Relaxed structures from a DFT study of interstitial Si in SiC (P63mc)

They can include metastable forms and reference structures, such as a clean host or a free molecule. Learned potentials proposed many of the starting structures, and made any amorphous part.

A periodic cell (C80Si81), relaxed in HSE06:
161
Lattice="-6.1558 10.6622 0 7.6948 -2.6655 -10.0772 -12.3116 -5.3311 0" pbc="T T T"
Si 0.003 -5.33 -10.071
Si -6.189 -0.018 -10.062
Si -3.072 -0.02 -10.061
Si -7.704 2.661 -10.073
Si 1.544 2.661 -10.068
Si -3.077 5.329 -10.067
Si -0.003 5.333 -10.071
Si 0.029 -0.022 -10.048
Si -4.683 2.634 -9.942
Si -1.473 2.634 -9.942
C -6.156 -5.328 -8.204
C -3.077 -5.325 -8.204
C -7.709 -2.659 -8.214
C -1.524 -2.655 -8.213
C 1.546 -2.669 -8.188
C 4.616 -2.667 -8.195
C -4.618 -2.647 -8.208
C -9.241 -0.001 -8.191
C -6.182 0.007 -8.184
C -3.067 0.007 -8.185
C 0.018 -0.006 -8.162
C 3.082 -0.001 -8.188
C -10.776 2.657 -8.211
C -7.703 2.669 -8.187
C 1.541 2.664 -8.178
C -6.155 5.335 -8.184
C -3.078 5.331 -8.174
C -0.004 5.329 -8.184
C -4.644 2.654 -8.102
C -1.512 2.652 -8.101
Si -4.617 -6.23 -7.59
Si -6.169 -3.54 -7.601
Si -3.064 -3.536 -7.6
Si 0.002 -3.549 -7.558
Si -7.707 -0.892 -7.557
Si -4.624 -0.856 -7.591
Si -1.53 -0.888 -7.553
Si 4.621 -0.889 -7.561
Si -9.24 1.776 -7.563
Si 3.083 1.775 -7.558
Si -7.699 4.448 -7.557
Si 1.537 4.443 -7.552
Si -0.003 7.108 -7.564
Si 1.553 -0.895 -7.544
Si -6.188 1.773 -7.519
Si -3.077 1.773 -7.521
Si 0.026 1.764 -7.513
Si -1.537 4.45 -7.531
Si -4.624 4.453 -7.529
Si -3.074 7.109 -7.549
C -7.679 -6.212 -5.67
C -9.232 -3.553 -5.662
C -6.181 -3.504 -5.733
C -3.051 -3.498 -5.732
C -10.774 -0.888 -5.658
C -7.7 -0.883 -5.662
C -1.533 -0.872 -5.658
C 1.552 -0.887 -5.651
C -4.62 -0.797 -5.725
C -12.32 1.769 -5.674
C -9.232 1.772 -5.673
C -10.772 4.396 -5.719
C -7.712 4.46 -5.667
C -6.153 7.118 -5.663
C -3.073 7.115 -5.658
C -6.179 1.797 -5.641
C -3.076 1.796 -5.641
C 0.012 1.778 -5.633
C -1.542 4.45 -5.647
C -4.626 4.458 -5.643
Si -4.618 -2.562 -5.194
Si -6.101 -5.298 -5.098
Si -7.697 -2.659 -5.053
Si -1.533 -2.652 -5.052
Si -10.776 2.639 -5.065
Si -9.29 5.37 -5.097
Si -9.212 -5.33 -5.038
Si -10.764 -2.664 -5.028
Si -9.234 0.002 -5.038
Si -6.169 0.024 -5.042
Si -3.073 0.024 -5.041
Si 0.012 0.001 -5.028
Si -13.842 2.674 -5.041
Si -7.716 2.686 -5.032
Si -4.628 2.678 -5.028
Si -1.534 2.674 -5.027
Si -6.177 5.342 -5.035
Si -3.082 5.341 -5.029
Si -0.002 5.332 -5.034
Si -4.611 7.999 -5.035
Si -10.772 6.464 -3.554
C -4.615 -2.447 -3.26
C -7.678 -2.671 -3.152
C -6.165 0.026 -3.153
C -3.067 0.031 -3.153
C -10.774 2.582 -3.192
C -13.851 2.654 -3.151
C -12.323 5.314 -3.153
C -9.223 5.324 -3.152
C -7.705 8.002 -3.152
C -9.213 -5.333 -3.144
C -10.763 -2.668 -3.143
C -12.32 -0.017 -3.148
C -9.223 -0.017 -3.149
C 0.007 0 -3.144
C -7.707 2.67 -3.146
C -4.626 2.677 -3.144
C -1.536 2.672 -3.144
C -6.178 5.337 -3.142
C -3.089 5.331 -3.145
C -4.619 7.998 -3.148
Si -10.762 -4.446 -2.519
Si -7.687 -4.439 -2.499
Si -12.31 -1.783 -2.519
Si -9.221 -1.784 -2.519
Si -6.164 -1.739 -2.53
Si -3.067 -1.735 -2.53
Si -10.772 0.848 -2.532
Si -13.857 0.881 -2.522
Si -7.696 0.898 -2.523
Si -4.618 0.901 -2.522
Si -1.531 0.9 -2.522
Si -15.383 3.548 -2.518
Si -12.281 3.488 -2.5
Si -9.273 3.498 -2.495
Si -6.172 3.557 -2.512
Si -3.082 3.556 -2.519
Si -7.703 6.232 -2.497
Si -4.629 6.221 -2.52
Si -6.157 8.885 -2.52
Si -10.775 5.153 -1.846
C -10.772 -4.445 -0.628
C -12.31 -1.781 -0.628
C -9.225 -1.782 -0.627
C -6.148 -1.791 -0.632
C -13.859 0.881 -0.629
C -10.769 0.877 -0.635
C -7.682 0.881 -0.628
C -4.616 0.886 -0.627
C -1.54 0.884 -0.63
C -12.339 3.527 -0.581
C -9.202 3.528 -0.578
C -15.4 3.552 -0.625
C -6.152 3.553 -0.616
C -3.08 3.551 -0.628
C -13.846 6.215 -0.6
C -7.702 6.217 -0.599
C -4.626 6.22 -0.629
C -9.24 8.874 -0.633
C -6.163 8.879 -0.629
C -10.773 6.167 -0.393
Si -10.77 -2.666 -0.01
Si -12.313 0 -0.015
Si -9.223 -0.001 -0.014
Si -6.147 -0.008 -0.001
Si -3.08 -0.003 -0.004
Si -0.002 -0.006 -0.013
Si -4.613 2.663 0
Si -1.54 2.663 -0.01
Si -3.089 5.329 -0.015
Si -4.626 7.994 -0.002

A periodic cell (C80Si81, charge +1, net moment 0.5 μB), relaxed in HSE06:
161
Lattice="-6.1558 10.6622 0 7.6948 -2.6655 -10.0772 -12.3116 -5.3311 0" pbc="T T T"
Si -4.625 -2.648 -10.072
Si 1.558 -2.643 -10.072
Si -6.142 -0.017 -10.07
Si -3.072 0.001 -10.074
Si 6.127 -0.003 -10.076
Si -3.044 5.329 -10.068
Si -1.54 -2.638 -10.043
Si -4.585 2.653 -10.04
Si 1.509 7.983 -10.046
Si 0.174 -5.258 -9.941
Si -3.241 -5.248 -9.94
Si -7.682 2.487 -9.944
C -6.157 -5.332 -8.193
C -7.693 -2.665 -8.193
C -4.615 -2.664 -8.187
C -1.537 -2.668 -8.173
C 1.542 -2.668 -8.188
C 4.62 -2.667 -8.192
C -9.233 0.002 -8.194
C -6.152 0 -8.188
C -3.079 -0.001 -8.188
C -0.003 -0.004 -8.196
C 3.076 -0.002 -8.193
C -10.773 2.663 -8.176
C -4.613 2.665 -8.169
C -1.54 2.665 -8.191
C 1.538 2.664 -8.194
C -3.069 5.332 -8.183
C 0.003 5.331 -8.192
C -3.088 -5.326 -8.13
C -7.694 2.655 -8.132
C -6.141 5.337 -8.129
Si -6.156 -3.554 -7.565
Si -7.693 -0.888 -7.568
Si -4.616 -0.887 -7.552
Si -1.539 -0.883 -7.557
Si 1.536 -0.887 -7.568
Si 4.615 -0.891 -7.568
Si -0.001 1.774 -7.571
Si 3.078 1.777 -7.57
Si -1.531 4.44 -7.556
Si 1.538 4.443 -7.569
Si -3.071 7.11 -7.556
Si -0.006 7.102 -7.554
Si -4.637 -6.23 -7.537
Si -3.079 -3.533 -7.529
Si 0.005 -3.531 -7.526
Si -9.252 1.765 -7.532
Si -6.134 1.762 -7.529
Si -3.07 1.773 -7.549
Si -7.695 4.446 -7.528
Si -4.587 4.436 -7.529
C -7.685 -6.223 -5.68
C -9.231 -3.552 -5.675
C -6.144 -3.557 -5.677
C -10.77 -0.878 -5.679
C -7.693 -0.875 -5.679
C -4.617 -0.887 -5.66
C -1.545 -0.889 -5.666
C 1.53 -0.892 -5.68
C -12.311 1.778 -5.663
C -9.235 1.783 -5.654
C -3.077 1.777 -5.659
C -0.007 1.773 -5.681
C -10.77 4.44 -5.656
C -7.691 4.446 -5.651
C -1.535 4.443 -5.662
C -3.075 7.11 -5.661
C -3.075 -3.548 -5.648
C -6.151 1.78 -5.649
C -4.609 4.445 -5.647
C -6.154 7.113 -5.647
Si -6.151 -5.333 -5.056
Si -7.678 -2.655 -5.086
Si -9.233 0.006 -5.057
Si -0.007 -0.003 -5.063
Si 3.079 -0.016 -5.089
Si 1.526 2.674 -5.086
Si -4.615 -2.662 -5.036
Si -1.537 -2.66 -5.03
Si -6.153 0.002 -5.038
Si -3.078 0.001 -5.037
Si -10.776 2.665 -5.032
Si -7.693 2.666 -5.029
Si -4.611 2.667 -5.029
Si -1.539 2.666 -5.044
Si -9.233 5.334 -5.031
Si -6.15 5.334 -5.028
Si -3.07 5.334 -5.033
Si 0.002 5.333 -5.045
Si -4.613 7.999 -5.039
Si -1.536 7.997 -5.044
C -9.233 -5.389 -3.212
C -10.818 -2.639 -3.206
C -7.643 -2.636 -3.208
C -12.312 0.007 -3.153
C -9.232 0.017 -3.165
C -0.015 -0.009 -3.17
C -13.843 2.66 -3.151
C -1.549 2.665 -3.151
C -12.296 5.324 -3.164
C -4.604 -2.666 -3.147
C -6.15 0.009 -3.148
C -3.078 0 -3.148
C -10.773 2.665 -3.145
C -7.695 2.665 -3.144
C -4.617 2.668 -3.145
C -9.232 5.33 -3.146
C -6.156 5.328 -3.145
C -3.075 5.333 -3.146
C -7.69 7.996 -3.145
C -4.62 7.988 -3.149
Si -10.779 -4.45 -2.641
Si -7.689 -4.446 -2.64
Si -9.231 -1.769 -2.637
Si -12.332 -1.766 -2.545
Si -6.131 -1.764 -2.541
Si -3.068 -1.776 -2.518
Si -13.848 0.889 -2.521
Si -10.774 0.889 -2.524
Si -7.691 0.889 -2.521
Si -4.612 0.895 -2.518
Si -1.542 0.889 -2.526
Si -15.388 3.53 -2.545
Si -12.31 3.552 -2.522
Si -9.234 3.554 -2.518
Si -6.157 3.552 -2.516
Si -3.083 3.556 -2.519
Si -10.766 6.221 -2.521
Si -7.693 6.219 -2.517
Si -4.619 6.213 -2.519
Si -6.153 8.882 -2.524
Si -9.23 -3.555 -1.165
C -10.76 -4.437 -0.598
C -12.358 -1.754 -0.638
C -9.231 -1.799 -0.594
C -6.105 -1.753 -0.634
C -13.851 0.888 -0.626
C -10.77 0.877 -0.626
C -7.697 0.87 -0.624
C -4.606 0.895 -0.625
C -1.529 0.891 -0.629
C -15.389 3.506 -0.638
C -6.163 3.546 -0.625
C -12.316 3.561 -0.624
C -9.236 3.552 -0.625
C -3.088 3.556 -0.626
C -13.857 6.225 -0.595
C -10.778 6.221 -0.624
C -7.694 6.221 -0.624
C -4.623 6.209 -0.626
C -9.218 8.886 -0.625
C -6.143 8.895 -0.627
Si -3.074 -0.003 0.001
Si -7.701 2.662 -0.001
Si -4.622 2.67 -0.001
Si -9.23 5.328 0.001
Si -6.162 5.322 -0.002
Si -3.081 5.33 0
Si -7.688 7.997 0.001
Si -4.63 7.971 0.001

A periodic cell (C80Si81, charge +3, net moment 1 μB), relaxed in HSE06:
161
Lattice="-6.1558 10.6622 0 7.6948 -2.6655 -10.0772 -12.3116 -5.3311 0" pbc="T T T"
Si 0.005 -5.326 -10.072
Si -4.615 -2.665 -10.07
Si -1.533 -2.663 -10.072
Si -6.158 -0.001 -10.067
Si -3.076 -0.001 -10.066
Si 0.001 -0.001 -10.073
Si -7.693 2.667 -10.07
Si -4.616 2.668 -10.066
Si -1.537 2.664 -10.068
Si -3.08 5.333 -10.076
C -6.155 -5.306 -8.218
C -3.04 -5.309 -8.213
C -7.699 -2.664 -8.187
C -4.614 -2.662 -8.183
C -1.536 -2.661 -8.186
C 1.535 -2.664 -8.188
C 4.595 -2.677 -8.217
C -9.235 -0.003 -8.187
C -6.156 0 -8.184
C -3.078 0.001 -8.184
C -0.004 0.002 -8.186
C 3.04 0.021 -8.213
C -10.751 2.654 -8.218
C -7.691 2.667 -8.183
C -4.615 2.665 -8.185
C -1.539 2.662 -8.184
C 1.537 2.665 -8.19
C -6.151 5.333 -8.185
C -3.078 5.328 -8.186
C -0.001 5.289 -8.213
Si -4.559 -6.186 -7.71
Si 4.559 -0.855 -7.711
Si -0.001 7.042 -7.711
Si -0.005 -3.554 -7.558
Si -6.155 -3.529 -7.57
Si -3.071 -3.535 -7.563
Si -7.692 -0.887 -7.559
Si -4.614 -0.881 -7.555
Si -1.541 -0.885 -7.557
Si 1.52 -0.892 -7.564
Si -9.212 1.765 -7.57
Si -6.148 1.775 -7.556
Si -3.078 1.776 -7.556
Si -0.002 1.776 -7.558
Si 3.072 1.792 -7.565
Si -7.676 4.44 -7.562
Si -4.619 4.438 -7.558
Si -1.551 4.428 -7.563
Si 1.549 4.431 -7.565
Si -3.101 7.096 -7.572
Si -12.313 3.554 -6.236
C -7.658 -6.24 -5.655
C -9.224 -3.559 -5.667
C -3.091 -3.562 -5.666
C -6.155 -3.51 -5.666
C -10.772 -0.878 -5.667
C -7.691 -0.887 -5.664
C -4.611 -0.878 -5.663
C -1.537 -0.891 -5.664
C 1.551 -0.894 -5.667
C -12.312 1.82 -5.655
C -9.196 1.757 -5.667
C -6.148 1.774 -5.663
C -3.072 1.784 -5.663
C 0.003 1.778 -5.664
C -10.811 4.421 -5.655
C -7.709 4.437 -5.666
C -4.627 4.435 -5.664
C -1.538 4.457 -5.666
C -6.168 7.105 -5.664
C -3.119 7.086 -5.667
Si -1.541 -2.664 -5.039
Si -7.707 -2.642 -5.029
Si -4.601 -2.634 -5.03
Si -9.219 -0.022 -5.028
Si -6.15 0.003 -5.035
Si -3.071 0.008 -5.04
Si -0.004 0.002 -5.04
Si 3.039 0.021 -5.02
Si -7.661 2.665 -5.029
Si -4.612 2.66 -5.039
Si -1.536 2.663 -5.04
Si 1.533 2.662 -5.038
Si -6.157 5.332 -5.037
Si -3.098 5.303 -5.031
Si -0.001 5.288 -5.02
Si -9.197 5.353 -5.018
Si -4.651 7.996 -5.031
Si -6.154 -5.154 -4.902
Si -10.62 2.579 -4.902
Si -1.694 7.908 -4.903
C -10.767 -2.662 -3.154
C -6.157 0 -3.15
C -3.077 0.002 -3.153
C 0.003 -0.001 -3.154
C -4.618 2.665 -3.153
C -1.537 2.67 -3.154
C -6.158 5.33 -3.154
C -7.699 7.994 -3.154
C -9.224 -5.336 -3.149
C -7.693 -2.664 -3.147
C -4.617 -2.663 -3.148
C -12.311 0.012 -3.149
C -9.232 0.001 -3.147
C -13.862 2.659 -3.095
C -10.762 2.66 -3.095
C -7.694 2.665 -3.148
C -12.311 5.344 -3.094
C -9.244 5.325 -3.148
C -3.081 5.33 -3.148
C -4.62 7.995 -3.148
Si -10.777 -4.439 -2.526
Si -7.711 -4.423 -2.485
Si -12.31 -1.782 -2.526
Si -9.229 -1.774 -2.516
Si -6.154 -1.77 -2.513
Si -3.076 -1.773 -2.526
Si -13.86 0.863 -2.487
Si -10.764 0.865 -2.485
Si -7.689 0.888 -2.512
Si -4.619 0.89 -2.528
Si -1.539 0.89 -2.533
Si -3.083 3.55 -2.526
Si -15.417 3.559 -2.487
Si -12.312 3.554 -2.485
Si -9.208 3.559 -2.485
Si -6.153 3.555 -2.522
Si -10.754 6.24 -2.486
Si -7.689 6.22 -2.522
Si -4.623 6.216 -2.515
Si -6.162 8.883 -2.526
C -10.765 -4.439 -0.634
C -12.304 -1.772 -0.633
C -9.223 -1.771 -0.629
C -6.154 -1.776 -0.621
C -13.851 0.884 -0.61
C -10.772 0.886 -0.609
C -7.695 0.891 -0.622
C -4.623 0.892 -0.633
C -1.538 0.89 -0.635
C -15.394 3.556 -0.61
C -12.313 3.554 -0.613
C -9.233 3.555 -0.61
C -6.164 3.558 -0.631
C -3.084 3.557 -0.632
C -13.852 6.222 -0.609
C -10.769 6.221 -0.609
C -7.698 6.21 -0.633
C -4.618 6.219 -0.623
C -9.234 8.88 -0.632
C -6.157 8.878 -0.633
Si -10.756 -2.656 -0.034
Si -6.159 0 -0.005
Si -3.087 -0.003 -0.049
Si 0.008 -0.005 -0.049
Si -4.632 2.672 -0.036
Si -1.539 2.676 -0.049
Si -6.157 5.33 -0.005
Si -3.083 5.331 -0.001
Si -7.697 7.981 -0.036
Si -4.62 7.992 -0.001

A periodic cell (C80Si81, charge +4), relaxed in HSE06:
161
Lattice="-6.1558 10.6622 0 7.6948 -2.6655 -10.0772 -12.3116 -5.3311 0" pbc="T T T"
Si -7.688 -2.661 -10.071
Si -7.692 2.659 -10.074
Si -6.155 -5.298 -10.045
Si 4.605 -2.658 -10.047
Si -9.204 -0.015 -10.044
Si -10.76 2.673 -10.046
Si -3.109 5.313 -10.046
Si 0 5.317 -10.047
C -6.156 -5.328 -8.175
C -3.081 -5.34 -8.195
C -7.696 -2.665 -8.186
C -4.624 -2.668 -8.193
C -1.539 -2.669 -8.17
C 1.547 -2.669 -8.197
C 4.617 -2.665 -8.18
C -9.231 0 -8.176
C -6.163 0.001 -8.192
C -3.08 0.002 -8.169
C 0.002 0.001 -8.171
C 3.084 0 -8.196
C -10.772 2.665 -8.18
C -7.699 2.665 -8.191
C -4.624 2.668 -8.194
C -1.538 2.675 -8.197
C 1.541 2.672 -8.196
C -6.158 5.324 -8.194
C -3.083 5.329 -8.175
C 0 5.332 -8.18
Si -4.619 -6.221 -7.552
Si -6.164 -3.553 -7.554
Si -3.098 -3.57 -7.591
Si 0.017 -3.57 -7.592
Si -7.696 -0.891 -7.553
Si -4.641 -0.896 -7.589
Si -1.54 -0.889 -7.625
Si 1.561 -0.897 -7.591
Si 4.62 -0.887 -7.554
Si -6.162 1.777 -7.564
Si -3.084 1.801 -7.592
Si 0.004 1.801 -7.591
Si 3.08 1.779 -7.565
Si -7.697 4.437 -7.563
Si -4.623 4.44 -7.559
Si -1.54 4.448 -7.555
Si 1.543 4.446 -7.553
Si -3.074 7.105 -7.555
Si -9.231 1.777 -7.549
Si 0.002 7.109 -7.548
C -7.689 -6.223 -5.664
C -9.236 -3.555 -5.668
C -6.162 -3.557 -5.66
C -3.111 -3.581 -5.684
C -10.772 -0.88 -5.662
C -7.705 -0.891 -5.661
C -4.656 -0.903 -5.682
C 1.576 -0.904 -5.686
C -12.312 1.777 -5.661
C -9.235 1.778 -5.659
C -6.159 1.777 -5.665
C -3.083 1.817 -5.684
C 0.006 1.817 -5.685
C -10.779 4.435 -5.661
C -7.696 4.441 -5.665
C -4.614 4.445 -5.664
C -1.537 4.448 -5.661
C -6.125 7.084 -5.684
C -3.073 7.108 -5.662
C -1.54 -0.889 -5.609
Si -1.541 -2.833 -5.184
Si -3.224 0.083 -5.183
Si 0.145 0.084 -5.182
Si -9.2 -5.324 -5.046
Si -6.155 -5.337 -5.038
Si -7.7 -2.664 -5.04
Si -4.64 -2.679 -5.048
Si -10.749 -2.638 -5.045
Si -12.308 0.008 -5.037
Si -9.237 0.006 -5.037
Si -6.193 0.007 -5.045
Si -13.842 2.665 -5.037
Si -10.774 2.66 -5.036
Si -7.702 2.662 -5.04
Si -4.641 2.685 -5.046
Si -1.538 2.691 -5.048
Si -9.246 5.296 -5.044
Si -6.151 5.301 -5.046
Si -3.075 5.333 -5.04
Si -4.595 7.985 -5.048
Si -1.54 -0.889 -3.785
C -9.248 -5.34 -3.158
C -10.787 -2.671 -3.156
C -7.709 -2.671 -3.151
C -4.654 -2.686 -3.156
C -6.147 -0.008 -3.155
C -3.028 -0.029 -3.175
C -0.052 -0.03 -3.176
C -13.843 2.663 -3.15
C -4.606 2.663 -3.155
C -1.538 2.704 -3.156
C -12.324 5.323 -3.151
C -9.237 5.344 -3.154
C -6.153 5.342 -3.155
C -3.073 5.334 -3.153
C -4.584 7.978 -3.157
C -7.696 8.055 -3.176
C -12.305 0.01 -3.149
C -9.233 -0.002 -3.148
C -10.768 2.671 -3.148
C -7.693 2.666 -3.15
Si -10.728 -4.416 -2.505
Si -7.698 -4.444 -2.515
Si -9.236 -1.773 -2.514
Si -6.192 -1.783 -2.51
Si -12.298 -1.744 -2.509
Si -13.843 0.892 -2.514
Si -10.767 0.896 -2.515
Si -7.702 0.891 -2.516
Si -4.664 0.914 -2.506
Si -12.307 3.548 -2.515
Si -9.233 3.548 -2.515
Si -6.164 3.549 -2.513
Si -15.356 3.55 -2.509
Si -3.087 3.581 -2.508
Si -10.797 6.192 -2.51
Si -7.697 6.167 -2.506
Si -4.598 6.199 -2.508
Si -3.227 -1.862 -2.396
Si -1.538 1.057 -2.395
Si -6.01 8.802 -2.396
C -10.783 -4.449 -0.635
C -12.313 -1.775 -0.622
C -9.239 -1.778 -0.621
C -6.161 -1.782 -0.623
C -13.85 0.89 -0.624
C -10.77 0.891 -0.618
C -7.693 0.888 -0.62
C -4.608 0.884 -0.636
C -1.539 0.898 -0.582
C -15.389 3.552 -0.623
C -12.311 3.552 -0.619
C -9.231 3.557 -0.62
C -6.155 3.555 -0.622
C -3.075 3.557 -0.623
C -13.858 6.216 -0.628
C -10.779 6.219 -0.623
C -7.694 6.231 -0.636
C -4.613 6.221 -0.623
C -9.244 8.88 -0.582
C -6.148 8.88 -0.582
Si -10.777 -2.662 -0.002
Si -7.704 -2.674 -0.003
Si -12.314 0.006 -0.006
Si -9.236 0 -0.009
Si -6.16 -0.007 -0.007
Si -13.848 2.663 -0.001
Si -10.773 2.666 -0.008
Si -7.695 2.665 -0.008
Si -4.611 2.674 -0.002
Si -12.323 5.327 -0.004
Si -9.242 5.332 -0.007
Si -6.146 5.332 -0.002

A periodic cell (C80Si81, charge -1, net moment 1 μB), relaxed in HSE06:
161
Lattice="-6.1558 10.6622 0 7.6948 -2.6655 -10.0772 -12.3116 -5.3311 0" pbc="T T T"
Si 4.631 -2.656 -10.07
Si -6.153 0 -10.075
Si 3.079 0.047 -10.075
Si 6.098 0.004 -10.073
Si -7.764 2.54 -10.073
Si -2.954 5.339 -10.066
Si 0.039 5.322 -10.074
Si 3.064 5.286 -10.073
Si 0.578 -4.677 -9.539
C -6.173 -5.33 -8.185
C -3.136 -5.303 -8.194
C -7.691 -2.655 -8.189
C -4.618 -2.66 -8.189
C -1.533 -2.679 -8.173
C 4.628 -2.661 -8.182
C 1.58 -2.626 -8.164
C -9.236 -0.013 -8.186
C -6.147 0.003 -8.187
C -3.079 0.002 -8.191
C -0.007 -0.007 -8.196
C 3.08 0.023 -8.186
C -7.697 2.605 -8.191
C -10.772 2.664 -8.194
C -4.621 2.688 -8.184
C -1.542 2.667 -8.191
C 1.533 2.659 -8.187
C -3.028 5.336 -8.167
C 0.02 5.329 -8.184
Si -7.652 4.467 -7.785
C -5.973 5.42 -7.829
Si -4.624 -6.217 -7.555
Si -6.154 -3.551 -7.56
Si -3.085 -3.554 -7.551
Si -7.687 -0.882 -7.558
Si -4.617 -0.889 -7.561
Si -1.55 -0.895 -7.561
Si 1.548 -0.86 -7.551
Si 4.612 -0.883 -7.556
Si -9.234 1.77 -7.555
Si -6.155 1.778 -7.552
Si -3.084 1.777 -7.562
Si -0.01 1.769 -7.569
Si 3.084 1.791 -7.557
Si 1.545 4.436 -7.555
Si 0.01 7.108 -7.555
Si -1.506 4.441 -7.544
Si -3.054 7.12 -7.533
Si 0.025 -3.467 -7.434
Si -4.524 4.428 -7.442
C -7.698 -6.219 -5.665
C -6.154 -3.552 -5.664
C -3.074 -3.551 -5.657
C -9.229 -3.547 -5.664
C -10.769 -0.891 -5.667
C -7.689 -0.884 -5.663
C -4.618 -0.889 -5.664
C -1.55 -0.888 -5.665
C 1.532 -0.879 -5.667
C -12.311 1.775 -5.66
C -9.237 1.784 -5.671
C -6.148 1.783 -5.658
C -3.08 1.772 -5.664
C -0.015 1.768 -5.682
C -10.77 4.436 -5.669
C -1.522 4.441 -5.651
C -7.686 4.45 -5.728
C -4.561 4.419 -5.577
C -3.077 7.108 -5.642
C -6.156 7.164 -5.573
Si -6.145 -5.335 -5.057
Si -9.23 0.014 -5.058
Si 3.067 0.001 -5.056
Si -7.693 2.696 -5.07
Si 1.521 2.654 -5.067
Si -9.209 5.319 -5.067
Si -6.155 5.331 -5.068
Si -7.688 -2.658 -5.028
Si -4.612 -2.667 -5.039
Si -1.551 -2.652 -5.007
Si -12.3 -0.001 -5.032
Si -6.152 0.008 -5.039
Si -3.083 -0.002 -5.039
Si -0.014 -0.004 -5.047
Si -13.846 2.669 -5.032
Si -10.771 2.666 -5.037
Si -4.608 2.654 -5.009
Si -1.544 2.66 -5.042
Si -3.053 5.331 -5.001
Si -4.61 8.015 -5.008
C -9.266 -5.351 -3.188
C -10.818 -2.693 -3.204
C -4.614 -2.663 -3.151
C -9.234 0.016 -3.188
C -6.151 0.004 -3.15
C -0.024 -0.014 -3.163
C -7.699 2.669 -3.167
C -1.558 2.66 -3.156
C -12.299 5.324 -3.183
C -9.234 5.329 -3.161
C -6.159 5.327 -3.157
C -7.703 -2.666 -3.121
C -12.308 -0.001 -3.145
C -3.086 -0.003 -3.146
C -13.846 2.669 -3.145
C -10.775 2.662 -3.148
C -4.621 2.662 -3.132
C -3.066 5.339 -3.124
C -7.705 7.996 -3.13
C -4.615 7.993 -3.134
Si -7.711 -4.498 -2.585
Si -9.308 -1.764 -2.599
Si -10.798 -4.458 -2.549
Si -12.334 -1.783 -2.523
Si -6.14 -1.768 -2.503
Si -3.074 -1.777 -2.506
Si -13.841 0.894 -2.504
Si -10.766 0.884 -2.51
Si -7.695 0.891 -2.539
Si -4.613 0.897 -2.509
Si -1.549 0.886 -2.519
Si -15.395 3.542 -2.513
Si -12.308 3.559 -2.516
Si -9.236 3.554 -2.528
Si -6.167 3.554 -2.524
Si -3.086 3.558 -2.511
Si -10.774 6.222 -2.533
Si -7.698 6.212 -2.522
Si -4.625 6.212 -2.516
Si -6.159 8.877 -2.514
C -9.574 -1.716 -0.811
C -13.932 5.948 -0.775
C -10.824 -4.476 -0.66
C -5.839 -1.609 -0.652
C -12.43 -1.771 -0.636
C -13.845 0.898 -0.616
C -10.762 0.886 -0.614
C -7.684 0.884 -0.645
C -1.546 0.893 -0.624
C -4.559 0.967 -0.62
C -15.425 3.463 -0.63
C -6.177 3.547 -0.625
C -12.305 3.558 -0.619
C -9.243 3.554 -0.629
C -3.101 3.582 -0.622
C -10.783 6.238 -0.63
C -7.702 6.212 -0.623
C -4.638 6.19 -0.622
C -9.15 8.894 -0.615
C -6.14 8.87 -0.622
Si -8.616 -3.193 -0.167
Si -10.934 -2.667 -0.004
Si -9.21 -0.057 -0.003
Si -15.388 0.014 -0.001
Si -12.314 -0.002 -0.002
Si -6.081 0.125 -0.003
Si -10.777 2.657 -0.003
Si -7.712 2.658 -0.01
Si -12.338 5.347 -0.009
Si -9.246 5.329 -0.005
Si -6.171 5.315 0
Si -6.177 10.646 -0.006
